Crystal record: SnTa2Te5Se (Cm)

This crystal was modelled from PtTa2Se6 (C2/m; itself a constructed crystal) by replacing 83.3% of the Se by Te in an ordered pattern, then replacing Pt by Sn.

Our DFT code relaxed the cell in r2SCAN+rVV10, with our DFT code's soft PAW datasets, plane waves to 500 eV, Gaussian smearing of 0.1 eV. That geometry also served for the hybrid HSE06 (our DFT code) and optB86b-vdW (VASP). A copy was also relaxed with rVV10 (our DFT code).

Computing times, on virtual CPUs of a shared AMD EPYC server
Method | k-points | One run
r2SCAN+rVV10 (our DFT code) | 9×9×9 | 2.7 min on 4 CPUs
r2SCAN+rVV10 (VASP) | 9×9×9 | not given
rVV10 (our DFT code) | 9×9×9 | 3.3 min on 2 CPUs
optB86b-vdW (VASP) | 9×9×9 | not given
OFR2 (VASP) | 9×9×9 | not given
r2SCAN (our DFT code) | 9×9×9 | 2.8 min on 2 CPUs
HSE06 (our DFT code) | 9×9×9 | 2.8 min on 16 CPUs
One run is the wall time to compute the 9-atom cell from scratch, at fixed geometry with those k-points, plus any analysis of its bands, orbitals and charges, which differs between methods.

HSE06 tends to make a metal's bands too wide and its moments too large, so a GGA is often nearer to measurement. The density of states is a broadened average over interpolated bands, and can be 20% or more from the value at the Fermi level itself.

data_SnTa2Te5Se
_symmetry_space_group_name_H-M 'Cm'
_symmetry_Int_Tables_number 8
_cell_length_a 13.486
_cell_length_b 3.533
_cell_length_c 11.492
_cell_angle_alpha 90
_cell_angle_beta 110.25
_cell_angle_gamma 90
loop_
_atom_site_label
_atom_site_fract_x
_atom_site_fract_y
_atom_site_fract_z
Te1 0.0226 0 0.2676
Te2 0.9791 0 0.7217
Te3 0.2428 0 0.1481
Te4 0.7683 0 0.8586
Se1 0.3234 0 0.4563
Te5 0.6515 0 0.5463
Ta1 0.3101 0 0.692
Ta2 0.6953 0 0.3113
Sn1 0.0068 0 0.9983

Property | r2SCAN+rVV10 | HSE06 | rVV10 | optB86b-vdW
Formation energy (eV/atom) | −0.354 | n/a | −0.247 | n/a
Volume per atom (Å³) | 28.54 | n/a | 29.55 | n/a
Density of states at E_F (states/eV per atom) | 0.37 | 0.29 | 0.46 | 0.44

It has no band gap in r2SCAN+rVV10, and the states at the Fermi level are mainly Te p and Ta d. It has none in HSE06 either.